Relaxed structures from a DFT study of CH3CHOH adsorbed on Ru(0001) precovered with 1.3 PhEt per nm²

They can include metastable forms and reference structures, such as a clean host or a free molecule. Learned potentials proposed many of the starting structures, and made any amorphous part.

A slab (C18H25ORu100), relaxed in rev-vdW-DF2 with the first 50 atoms held:
144
Lattice="13.5531 0 0 -6.7765 11.7373 0 0 0 25" pbc="T T F"
Ru 0 1.565 6
Ru 2.711 1.565 6
Ru 5.421 1.565 6
Ru 8.132 1.565 6
Ru 10.842 1.565 6
Ru -1.355 3.912 6
Ru 1.355 3.912 6
Ru 4.066 3.912 6
Ru 6.777 3.912 6
Ru 9.487 3.912 6
Ru -2.711 6.26 6
Ru 0 6.26 6
Ru 2.711 6.26 6
Ru 5.421 6.26 6
Ru 8.132 6.26 6
Ru -4.066 8.607 6
Ru -1.355 8.607 6
Ru 1.355 8.607 6
Ru 4.066 8.607 6
Ru 6.776 8.607 6
Ru -5.421 10.955 6
Ru -2.711 10.955 6
Ru 0 10.955 6
Ru 2.711 10.955 6
Ru 5.421 10.955 6
Ru 1.355 0.782 8.138
Ru 4.066 0.782 8.138
Ru 6.777 0.782 8.138
Ru 9.487 0.782 8.138
Ru 12.198 0.782 8.138
Ru 0 3.13 8.138
Ru 2.711 3.13 8.138
Ru 5.421 3.13 8.138
Ru 8.132 3.13 8.138
Ru 10.843 3.13 8.138
Ru -1.355 5.477 8.138
Ru 1.355 5.477 8.138
Ru 4.066 5.477 8.138
Ru 6.777 5.477 8.138
Ru 9.487 5.477 8.138
Ru -2.711 7.825 8.138
Ru 0 7.825 8.138
Ru 2.711 7.825 8.138
Ru 5.421 7.825 8.138
Ru 8.132 7.825 8.138
Ru -4.066 10.172 8.138
Ru -1.355 10.172 8.138
Ru 1.355 10.172 8.138
Ru 4.066 10.172 8.138
Ru 6.777 10.172 8.138
Ru -0.002 6.268 10.247
Ru -0.001 1.558 10.278
Ru 2.711 1.563 10.287
Ru 5.431 1.577 10.267
Ru 8.127 1.571 10.264
Ru 10.845 1.566 10.28
Ru -1.353 3.907 10.273
Ru 1.346 3.909 10.28
Ru 4.076 3.912 10.263
Ru 6.776 3.916 10.253
Ru 9.491 3.913 10.269
Ru -2.706 6.265 10.278
Ru 2.703 6.264 10.276
Ru 5.422 6.253 10.279
Ru 8.135 6.258 10.282
Ru -4.067 8.612 10.286
Ru -1.349 8.602 10.277
Ru 1.351 8.598 10.275
Ru 4.064 8.611 10.283
Ru 6.778 8.606 10.278
Ru -5.423 10.952 10.258
Ru -2.715 10.952 10.294
Ru -0.004 10.953 10.261
Ru 2.717 10.954 10.273
Ru 5.42 10.95 10.262
Ru 6.821 0.764 12.308
Ru 9.459 0.8 12.324
Ru -0.005 3.114 12.324
Ru 8.142 3.13 12.328
Ru 10.783 3.126 12.324
Ru 2.717 3.156 12.307
Ru 4.092 5.486 12.324
Ru 6.774 5.474 12.336
Ru 9.454 5.464 12.331
Ru 2.751 7.836 12.34
Ru 5.416 7.782 12.326
Ru 8.144 7.779 12.331
Ru -4.047 10.153 12.328
Ru -1.355 10.203 12.327
Ru 1.36 10.217 12.329
Ru 4.033 10.169 12.321
Ru 1.387 0.805 12.426
Ru 4.106 0.8 12.351
Ru 12.158 0.806 12.439
Ru 5.407 3.117 12.425
Ru -1.386 5.457 12.368
Ru 1.372 5.473 12.364
Ru -2.752 7.846 12.36
Ru 6.763 10.106 12.437
Ru 0.013 7.892 12.452
C -1.345 7.104 14.391
H 5.314 0.575 14.533
C 0.742 1.2 14.527
O 4.538 1.184 14.536
C 12.831 1.194 14.527
C 5.066 2.58 14.474
C -0.069 4.985 14.502
C -1.335 5.658 14.511
C 1.169 5.72 14.505
C 1.108 7.172 14.471
C 7.506 10.433 14.516
C -5.317 11.698 14.503
C 5.35 11.684 14.515
C -0.137 7.889 14.597
C 6.072 10.406 14.557
H 3.068 3.374 14.747
H -2.295 7.606 14.659
H 1.522 10.221 14.703
H -0.042 3.94 14.826
H 2.029 7.7 14.758
H 12.313 2.061 14.948
H -2.213 5.156 14.924
H 4.34 9.181 14.934
H -5.517 9.559 14.908
H -1.02 9.816 14.911
H -4.292 11.698 14.883
H 4.329 11.677 14.909
H 1.248 2.068 14.957
H 6.044 2.575 14.983
H 2.047 5.264 14.967
H 5.876 8.31 15.025
C 4.063 3.41 15.241
H 4.38 4.463 15.262
C 5.386 9.266 15.286
C -0.268 9.165 15.409
C 1.014 9.946 15.653
H 0.802 10.89 16.176
H 3.935 3.041 16.276
H 1.734 9.375 16.26
H -0.711 8.89 16.387
C 5.406 9.47 16.808
H 4.9 10.407 17.089
H 6.439 9.519 17.185
H 4.895 8.641 17.318

A slab (C18H25ORu100), relaxed in rev-vdW-DF2 with the first 50 atoms held:
144
Lattice="13.5531 0 0 -6.7765 11.7373 0 0 0 25" pbc="T T F"
Ru 0 1.565 6
Ru 2.711 1.565 6
Ru 5.421 1.565 6
Ru 8.132 1.565 6
Ru 10.842 1.565 6
Ru -1.355 3.912 6
Ru 1.355 3.912 6
Ru 4.066 3.912 6
Ru 6.777 3.912 6
Ru 9.487 3.912 6
Ru -2.711 6.26 6
Ru 0 6.26 6
Ru 2.711 6.26 6
Ru 5.421 6.26 6
Ru 8.132 6.26 6
Ru -4.066 8.607 6
Ru -1.355 8.607 6
Ru 1.355 8.607 6
Ru 4.066 8.607 6
Ru 6.776 8.607 6
Ru -5.421 10.955 6
Ru -2.711 10.955 6
Ru 0 10.955 6
Ru 2.711 10.955 6
Ru 5.421 10.955 6
Ru 1.355 0.782 8.138
Ru 4.066 0.782 8.138
Ru 6.777 0.782 8.138
Ru 9.487 0.782 8.138
Ru 12.198 0.782 8.138
Ru 0 3.13 8.138
Ru 2.711 3.13 8.138
Ru 5.421 3.13 8.138
Ru 8.132 3.13 8.138
Ru 10.843 3.13 8.138
Ru -1.355 5.477 8.138
Ru 1.355 5.477 8.138
Ru 4.066 5.477 8.138
Ru 6.777 5.477 8.138
Ru 9.487 5.477 8.138
Ru -2.711 7.825 8.138
Ru 0 7.825 8.138
Ru 2.711 7.825 8.138
Ru 5.421 7.825 8.138
Ru 8.132 7.825 8.138
Ru -4.066 10.172 8.138
Ru -1.355 10.172 8.138
Ru 1.355 10.172 8.138
Ru 4.066 10.172 8.138
Ru 6.777 10.172 8.138
Ru 6.775 8.608 10.244
Ru -0.003 10.955 10.247
Ru -0.004 1.565 10.262
Ru 2.71 1.568 10.286
Ru 5.418 1.559 10.28
Ru 8.134 1.562 10.276
Ru 10.848 1.565 10.271
Ru -1.357 3.907 10.258
Ru 1.353 3.911 10.276
Ru 4.062 3.915 10.282
Ru 6.774 3.914 10.279
Ru 9.499 3.903 10.278
Ru -2.715 6.263 10.265
Ru 0.006 6.26 10.281
Ru 2.715 6.26 10.266
Ru 5.428 6.262 10.278
Ru 8.128 6.265 10.289
Ru -4.065 8.611 10.258
Ru -1.351 8.604 10.277
Ru 1.354 8.602 10.274
Ru 4.066 8.606 10.265
Ru 5.42 10.95 10.281
Ru -5.418 10.953 10.272
Ru -2.708 10.96 10.29
Ru 2.704 10.957 10.291
Ru 1.359 0.816 12.331
Ru 9.528 0.786 12.342
Ru 12.187 0.817 12.329
Ru 0.008 3.124 12.335
Ru 2.705 3.13 12.342
Ru 5.399 3.166 12.334
Ru 8.099 3.164 12.311
Ru 6.759 5.436 12.344
Ru -1.321 5.504 12.311
Ru 1.361 5.476 12.338
Ru 4.035 5.453 12.332
Ru -2.695 7.803 12.321
Ru 0.005 7.768 12.348
Ru 2.698 7.786 12.323
Ru -4.062 10.181 12.335
Ru 4.064 10.185 12.34
Ru 4.01 0.806 12.358
Ru 6.784 0.834 12.421
Ru 10.842 3.16 12.416
Ru 9.51 5.459 12.354
Ru 5.378 7.801 12.411
Ru 8.159 7.822 12.367
Ru -1.381 10.15 12.367
Ru 1.38 10.155 12.371
Ru 6.779 10.212 12.368
C 6.687 7.159 14.433
C 5.461 9.296 14.429
C -1.283 11.712 14.426
C 7.951 0.116 14.452
C 10.4 3.646 14.455
O 9.917 5.057 14.536
C 5.419 7.85 14.548
C 7.954 7.861 14.506
C 7.94 9.302 14.478
C 0.064 9.63 14.486
C 6.703 10.036 14.514
C -1.228 10.268 14.508
C 1.274 10.405 14.514
C 6.68 0.797 14.563
H -2.831 5.627 14.576
H 4.537 0.453 14.7
H 6.697 6.094 14.719
H 4.547 9.842 14.72
H 8.847 0.683 14.751
H 9.501 3.082 14.758
H 0.121 8.574 14.782
H -4.699 9.833 14.777
H 8.807 7.341 14.948
H -2.072 9.729 14.945
H 6.691 11.044 14.934
H 5.654 2.632 14.987
H 7.412 2.767 15.025
H 4.218 6.13 15.008
H 3.321 7.648 14.969
H 2.169 9.965 14.96
H -1.145 4.006 15.219
C 6.574 2.105 15.312
C 4.281 7.198 15.298
H 11.785 2.371 15.492
C 11.501 3.434 15.475
H 11.164 3.728 16.488
C 6.558 1.904 16.833
C 4.434 7.326 16.819
H 5.709 1.274 17.138
H 4.468 8.382 17.127
H 7.482 1.415 17.176
H 5.364 6.847 17.161
H 3.592 6.845 17.338
H 6.469 2.869 17.353

A slab (C18H25ORu100), relaxed in rev-vdW-DF2 with the first 50 atoms held:
144
Lattice="13.5531 0 0 -6.7765 11.7373 0 0 0 25" pbc="T T F"
Ru 0 1.565 6
Ru 2.711 1.565 6
Ru 5.421 1.565 6
Ru 8.132 1.565 6
Ru 10.842 1.565 6
Ru -1.355 3.912 6
Ru 1.355 3.912 6
Ru 4.066 3.912 6
Ru 6.777 3.912 6
Ru 9.487 3.912 6
Ru -2.711 6.26 6
Ru 0 6.26 6
Ru 2.711 6.26 6
Ru 5.421 6.26 6
Ru 8.132 6.26 6
Ru -4.066 8.607 6
Ru -1.355 8.607 6
Ru 1.355 8.607 6
Ru 4.066 8.607 6
Ru 6.776 8.607 6
Ru -5.421 10.955 6
Ru -2.711 10.955 6
Ru 0 10.955 6
Ru 2.711 10.955 6
Ru 5.421 10.955 6
Ru 1.355 0.782 8.138
Ru 4.066 0.782 8.138
Ru 6.777 0.782 8.138
Ru 9.487 0.782 8.138
Ru 12.198 0.782 8.138
Ru 0 3.13 8.138
Ru 2.711 3.13 8.138
Ru 5.421 3.13 8.138
Ru 8.132 3.13 8.138
Ru 10.843 3.13 8.138
Ru -1.355 5.477 8.138
Ru 1.355 5.477 8.138
Ru 4.066 5.477 8.138
Ru 6.777 5.477 8.138
Ru 9.487 5.477 8.138
Ru -2.711 7.825 8.138
Ru 0 7.825 8.138
Ru 2.711 7.825 8.138
Ru 5.421 7.825 8.138
Ru 8.132 7.825 8.138
Ru -4.066 10.172 8.138
Ru -1.355 10.172 8.138
Ru 1.355 10.172 8.138
Ru 4.066 10.172 8.138
Ru 6.777 10.172 8.138
Ru -0.003 6.265 10.247
Ru 5.422 10.952 10.248
Ru 0.005 1.555 10.289
Ru 2.712 1.562 10.286
Ru 5.42 1.576 10.268
Ru 8.127 1.574 10.271
Ru 10.838 1.564 10.275
Ru -1.357 3.912 10.261
Ru 1.349 3.913 10.275
Ru 4.074 3.91 10.259
Ru 6.771 3.915 10.258
Ru 9.491 3.914 10.268
Ru -2.708 6.265 10.271
Ru 2.703 6.264 10.282
Ru 5.424 6.258 10.286
Ru 8.132 6.255 10.28
Ru -4.07 8.61 10.279
Ru -1.351 8.601 10.275
Ru 1.354 8.602 10.267
Ru 4.071 8.612 10.291
Ru 6.775 8.609 10.282
Ru -5.424 10.955 10.276
Ru -2.717 10.951 10.297
Ru -0.007 10.951 10.266
Ru 2.711 10.959 10.271
Ru 6.813 0.764 12.306
Ru 9.439 0.813 12.338
Ru 0.013 3.124 12.328
Ru 2.694 3.127 12.313
Ru 8.149 3.131 12.328
Ru 10.795 3.138 12.323
Ru 4.094 5.488 12.322
Ru 6.775 5.471 12.338
Ru 9.452 5.455 12.325
Ru 2.728 7.819 12.335
Ru 5.422 7.775 12.348
Ru 8.163 7.782 12.334
Ru -4.031 10.146 12.335
Ru -1.351 10.192 12.33
Ru 1.327 10.209 12.324
Ru 1.375 0.808 12.356
Ru 4.073 0.786 12.367
Ru 12.195 0.816 12.36
Ru 5.393 3.111 12.432
Ru -1.392 5.459 12.367
Ru 1.373 5.466 12.369
Ru -2.745 7.839 12.351
Ru 6.822 10.127 12.447
Ru 4.048 10.166 12.368
Ru 0.022 7.88 12.45
C -1.37 6.966 14.396
C 6.772 11.726 14.398
C 12.263 0.655 14.498
O 4.524 1.169 14.546
C 5.065 2.558 14.479
C 0.037 4.926 14.487
C -1.273 5.525 14.506
C 1.223 5.736 14.512
C 1.077 7.184 14.485
C 5.689 9.524 14.474
C 4.374 10.151 14.505
C 4.294 11.586 14.484
H 5.291 0.55 14.551
C -0.21 7.826 14.592
C 6.904 10.291 14.594
H 0.881 0.592 14.674
H -2.345 7.41 14.668
H 8.167 7.712 14.719
H 1.283 10.256 14.714
H 10.127 0.322 14.785
H 3.071 3.33 14.834
H 0.128 3.873 14.787
H 1.96 7.758 14.795
H 5.728 8.465 14.765
H -4.518 10.134 14.838
H 12.216 1.657 14.932
H -2.114 4.966 14.924
H -1.216 9.695 14.893
H 6.056 2.543 14.962
H 2.132 5.328 14.958
H 3.557 9.588 14.962
C 4.087 3.395 15.275
H 4.398 4.451 15.263
C -0.433 9.092 15.403
C -5.438 9.808 15.374
C 8.186 8.315 15.653
C 0.794 9.95 15.665
H -4.429 8.064 16.171
H 0.517 10.881 16.183
H 4.017 3.044 16.322
H 7.349 7.969 16.279
H 1.538 9.427 16.285
H -5.425 10.353 16.338
H -0.872 8.792 16.375

A slab (C18H25ORu100), relaxed in rev-vdW-DF2 with the first 50 atoms held:
144
Lattice="13.5531 0 0 -6.7765 11.7373 0 0 0 25" pbc="T T F"
Ru 0 1.565 6
Ru 2.711 1.565 6
Ru 5.421 1.565 6
Ru 8.132 1.565 6
Ru 10.842 1.565 6
Ru -1.355 3.912 6
Ru 1.355 3.912 6
Ru 4.066 3.912 6
Ru 6.777 3.912 6
Ru 9.487 3.912 6
Ru -2.711 6.26 6
Ru 0 6.26 6
Ru 2.711 6.26 6
Ru 5.421 6.26 6
Ru 8.132 6.26 6
Ru -4.066 8.607 6
Ru -1.355 8.607 6
Ru 1.355 8.607 6
Ru 4.066 8.607 6
Ru 6.776 8.607 6
Ru -5.421 10.955 6
Ru -2.711 10.955 6
Ru 0 10.955 6
Ru 2.711 10.955 6
Ru 5.421 10.955 6
Ru 1.355 0.782 8.138
Ru 4.066 0.782 8.138
Ru 6.777 0.782 8.138
Ru 9.487 0.782 8.138
Ru 12.198 0.782 8.138
Ru 0 3.13 8.138
Ru 2.711 3.13 8.138
Ru 5.421 3.13 8.138
Ru 8.132 3.13 8.138
Ru 10.843 3.13 8.138
Ru -1.355 5.477 8.138
Ru 1.355 5.477 8.138
Ru 4.066 5.477 8.138
Ru 6.777 5.477 8.138
Ru 9.487 5.477 8.138
Ru -2.711 7.825 8.138
Ru 0 7.825 8.138
Ru 2.711 7.825 8.138
Ru 5.421 7.825 8.138
Ru 8.132 7.825 8.138
Ru -4.066 10.172 8.138
Ru -1.355 10.172 8.138
Ru 1.355 10.172 8.138
Ru 4.066 10.172 8.138
Ru 6.777 10.172 8.138
Ru 5.42 6.26 10.243
Ru -1.358 8.609 10.245
Ru 0.012 1.558 10.264
Ru 2.708 1.564 10.259
Ru 5.42 1.563 10.28
Ru 8.133 1.563 10.287
Ru 10.844 1.56 10.288
Ru -1.358 3.912 10.287
Ru 1.358 3.915 10.267
Ru 4.071 3.914 10.271
Ru 6.774 3.909 10.27
Ru 9.485 3.908 10.27
Ru -2.708 6.255 10.277
Ru -0.005 6.257 10.267
Ru 2.707 6.261 10.264
Ru 8.129 6.258 10.265
Ru -4.067 8.609 10.289
Ru 1.349 8.612 10.29
Ru 4.065 8.603 10.282
Ru 6.774 8.594 10.278
Ru -0.001 10.949 10.279
Ru -5.418 10.96 10.279
Ru -2.713 10.951 10.277
Ru 2.709 10.953 10.286
Ru 5.417 10.953 10.268
Ru 4.03 0.827 12.329
Ru 6.785 0.827 12.332
Ru 9.47 0.783 12.346
Ru 2.71 3.134 12.321
Ru 5.423 3.081 12.342
Ru 8.164 3.106 12.335
Ru 0.003 3.155 12.348
Ru 10.804 3.15 12.333
Ru -1.358 5.441 12.343
Ru 9.497 5.44 12.32
Ru 1.355 5.451 12.318
Ru 2.705 7.834 12.336
Ru 8.13 7.837 12.342
Ru 4.041 10.198 12.33
Ru 6.794 10.169 12.311
Ru 1.328 0.793 12.425
Ru 12.205 0.782 12.357
Ru 4.038 5.459 12.365
Ru 6.804 5.452 12.371
Ru -2.74 7.808 12.363
Ru 0.021 7.805 12.368
Ru 5.422 7.869 12.412
Ru -4.109 10.199 12.352
Ru -1.358 10.225 12.416
Ru 1.4 10.194 12.359
H 12.752 0.811 14.314
C 0.302 1.133 14.272
C 4.203 7.035 14.444
C 6.664 7.115 14.438
C -2.599 9.43 14.431
C -0.137 9.446 14.439
O 0.163 2.591 14.514
C 5.507 4.922 14.48
C 4.228 5.588 14.507
C 6.733 5.668 14.517
C -1.355 7.282 14.478
C -2.613 7.981 14.506
C -0.107 7.997 14.509
H 1.077 2.938 14.641
C 5.408 7.827 14.556
C -1.373 10.191 14.557
H 3.264 7.534 14.733
H 7.569 7.675 14.728
H -3.529 9.951 14.714
H 0.786 9.978 14.723
H 5.539 3.862 14.769
H -1.35 6.224 14.774
H 3.372 5.066 14.941
H 7.629 5.203 14.935
H -3.48 7.484 14.948
H 6.218 9.77 14.92
H 4.517 0.367 14.956
H 6.283 0.358 15.012
H 0.766 7.51 14.951
H 4.453 9.705 14.967
C 5.367 9.155 15.271
C -1.388 11.508 15.296
H -5.783 11.146 15.389
C 0.956 0.501 15.497
H 1.993 0.858 15.596
H 0.401 0.756 16.418
C 5.415 9.011 16.798
C -1.438 11.319 16.818
H 6.336 8.499 17.117
H -2.341 10.765 17.118
H 4.559 8.425 17.165
H -0.563 10.755 17.174
H 5.328 0.554 17.332
H 5.386 9.998 17.284
